Relaxed crystal structures

RbNaTiO3 (C2/c), relaxed in r2SCAN+rVV10:
{"group": "C2/c", "cell": {"a": 5.85, "b": 10.878, "c": 5.527, "beta": 92.77}, "sites": [["Rb", "4e", 0, 0.2321, 0.25], ["Na", "4e", 0, 0.9245, 0.25], ["Ti", "4e", 0, 0.5519, 0.25], ["O", "4e", 0, 0.7131, 0.25], ["O", "8f", 0.2155, 0.4908, 0.4983]]}

RbNa2BO3 (Pmmn), relaxed in r2SCAN+rVV10:
{"group": "Pmmn", "origin": 2, "cell": {"a": 7.223, "b": 5.349, "c": 6.638}, "sites": [["Rb", "2b", 0.25, 0.75, 0.5122], ["Na", "4c", 0, 0, 0], ["B", "2a", 0.25, 0.25, 0.1812], ["O", "2a", 0.25, 0.25, 0.9658], ["O", "4f", 0.0798, 0.25, 0.273]]}

RbNaV2O6 (C2/c), relaxed in r2SCAN+rVV10:
{"group": "C2/c", "cell": {"a": 10.525, "b": 10.238, "c": 5.79, "beta": 103.24}, "sites": [["Na", "4e", 0, 0.9026, 0.25], ["Rb", "4e", 0, 0.3015, 0.25], ["V", "8f", 0.2846, 0.0833, 0.2071], ["O", "8f", 0.1244, 0.0779, 0.1418], ["O", "8f", 0.3383, 0.2331, 0.2635], ["O", "8f", 0.3465, 0.0124, -0.03]]}

RbNaTi2O5 (Cm), relaxed in r2SCAN+rVV10:
{"group": "Cm", "cell": {"a": 11.75, "b": 3.684, "c": 6.367, "beta": 93.79}, "sites": [["Rb", "2a", 0.395, 0, 0.13], ["Na", "2a", 0.6291, 0, 0.9179], ["Ti", "2a", 0.1095, 0, 0.4103], ["Ti", "2a", 0.8111, 0, 0.5818], ["O", "2a", -0.0416, 0, 0.4847], ["O", "2a", 0.1006, 0, 0.1359], ["O", "2a", 0.8151, 0, 0.8499], ["O", "2a", 0.2787, 0, 0.4919], ["O", "2a", 0.6368, 0, 0.5086]]}

RbNaB2O4 (P21/m), relaxed in r2SCAN+rVV10:
{"group": "P2_1/m", "cell": {"a": 4.444, "b": 3.905, "c": 13.015, "beta": 89.13}, "sites": [["Rb", "2e", 0.2375, 0.25, 0.5933], ["Na", "2e", 0.2548, 0.25, 0.0215], ["B", "2e", 0.8155, 0.25, 0.1705], ["B", "2e", 0.3099, 0.25, 0.2787], ["O", "2e", 0.7394, 0.25, 0.0721], ["O", "2e", 0.1262, 0.25, 0.1922], ["O", "2e", 0.6237, 0.25, 0.2557], ["O", "2e", 0.2259, 0.25, 0.3763]]}

RbNaCu2O4 (Cmmm), relaxed in r2SCAN+rVV10:
{"group": "Cmmm", "cell": {"a": 11.725, "b": 5.416, "c": 3.99}, "sites": [["Na", "2a", 0, 0, 0], ["Rb", "2c", 0.5, 0, 0.5], ["Cu", "4g", 0.2503, 0, 0], ["O", "8p", 0.1466, 0.2501, 0]]}

RbNaCu2O4 (P21/m), relaxed in r2SCAN+rVV10:
{"group": "P2_1/m", "cell": {"a": 8.399, "b": 5.354, "c": 5.883, "beta": 109.45}, "sites": [["Rb", "2e", 0.4086, 0.25, 0.138], ["Na", "2e", 0.9086, 0.25, 0.0671], ["Cu", "2e", 0.2001, 0.25, 0.5084], ["Cu", "2e", 0.8022, 0.25, 0.5024], ["O", "4f", 0.7459, 0.006, 0.2769], ["O", "4f", 0.1543, 0.004, 0.2819]]}

RbNa2BO3 (Pmmn), relaxed in r2SCAN+rVV10:
{"group": "Pmmn", "origin": 2, "cell": {"a": 8.532, "b": 4.051, "c": 5.946}, "sites": [["Rb", "2b", 0.25, 0.75, 0.426], ["Na", "4f", -0.0056, 0.25, 0.1636], ["B", "2a", 0.25, 0.25, 0.8673], ["O", "2a", 0.25, 0.25, 0.1], ["O", "4f", 0.1072, 0.25, 0.7528]]}

RbNaCu2O4 (P21/m), relaxed in r2SCAN+rVV10:
{"group": "P2_1/m", "cell": {"a": 8.523, "b": 5.354, "c": 5.931, "beta": 110.52}, "sites": [["Rb", "2e", 0.6534, 0.25, 0.1143], ["Na", "2e", 0.1357, 0.25, 0.0976], ["Cu", "2e", 0.0024, 0.25, 0.5046], ["Cu", "2e", 0.4995, 0.25, 0.5084], ["O", "4f", 0.403, 0.0078, 0.2925], ["O", "4f", 0.9672, 0.0024, 0.2807]]}

RbNaCu2O4 (P-1), relaxed in r2SCAN+rVV10:
{"group": "P-1", "cell": {"a": 8.049, "b": 5.443, "c": 5.559, "alpha": 76.25, "beta": 81.26, "gamma": 90.17}, "sites": [["Na", "1a", 0, 0, 0], ["Na", "1c", 0, 0.5, 0], ["Rb", "2i", 0.4302, 0.2847, 0.8418], ["Cu", "2i", 0.1844, 0.1356, 0.4497], ["Cu", "2i", 0.1802, 0.6374, 0.4494], ["O", "2i", 0.7546, 0.0603, 0.7705], ["O", "2i", 0.7553, 0.5592, 0.7701], ["O", "2i", 0.1248, 0.3316, 0.6726], ["O", "2i", 0.1371, 0.8315, 0.6762]]}

RbNaCu2O4 (Pmmn), relaxed in r2SCAN+rVV10:
{"group": "Pmmn", "origin": 2, "cell": {"a": 3.952, "b": 5.371, "c": 11.577}, "sites": [["Rb", "2a", 0.25, 0.25, 0.0455], ["Na", "2b", 0.25, 0.75, 0.4601], ["Cu", "2a", 0.25, 0.25, 0.7294], ["Cu", "2b", 0.25, 0.75, 0.7247], ["O", "4e", 0.25, 0.0057, 0.6213], ["O", "4e", 0.25, 0.5031, 0.8323]]}
